Computed properties of DyNb2Al4 (I4/mmm)

DyNb2Al4 was derived from YNb2Al4 (I4/mmm; itself a constructed crystal) by replacing Y by Dy.

We optimised the atoms and lattice with plane-wave PBEsol in our DFT code, keeping the symmetry. We then ran MVS (VASP) on the result. For comparison we relaxed it with the machine-learned potential MACE-MPA-0.

Computing times, on virtual CPUs of a shared AMD EPYC server
Method | k-points | One run
PBEsol (our DFT code) | 8×8×8 | 63 s on 2 CPUs
MVS (VASP) | 8×8×8 | not given
r2SCAN (our DFT code) | 8×8×8 | 2.3 min on 1 CPU
MACE-MPA-0 | n/a | under 1 s on 1 CPU
One run is the wall time to compute the 7-atom cell from scratch, at fixed geometry with those k-points, plus any analysis of its bands, orbitals and charges, which differs between methods.

PBEsol: Without U the 4f levels lie too near the Fermi level. MVS: Without U the 4f levels lie too near the Fermi level. MVS is the meta-GGA “made very simple”, a forerunner of SCAN. The density of states is a broadened average over interpolated bands, and can be 20% or more from the value at the Fermi level itself. Bulk DyNb2Al4 was computed with parallel spins. At its relaxed geometry under PBEsol, the lower of two antiparallel starts ends within 15 meV per magnetic atom, so the true order is left open.

The crystal is tetragonal, I4/mmm (No. 139), with a = 6.873 Å, c = 5.378 Å. Its sites are Al 8h (0.305, 0.305, 0); Dy 2a (0, 0, 0); Nb 4d (0, 1/2, 1/4).

Property | Method and value
Formation energy (eV/atom) | PBEsol gives −0.402, MACE-MPA-0 gives −0.427
Spin moment per atom (μB) | PBEsol gives 0.70, MVS gives 0.71
Volume per atom (Å³) | PBEsol gives 18.14, MACE-MPA-0 gives 18.62
Bulk modulus (GPa) | MACE-MPA-0 gives 109
Density of states at E_F (states/eV per atom) | PBEsol gives 1.52, MVS gives 0.59

It has no band gap in PBEsol, and the states at the Fermi level are mainly Dy f and Nb d. All-electron WC in the program FLEUR disagrees on the density of states at E_F, giving 2.76 states/eV per atom.

At 0 K, MACE-MPA-0 finds no imaginary vibration in a supercell of 56 atoms.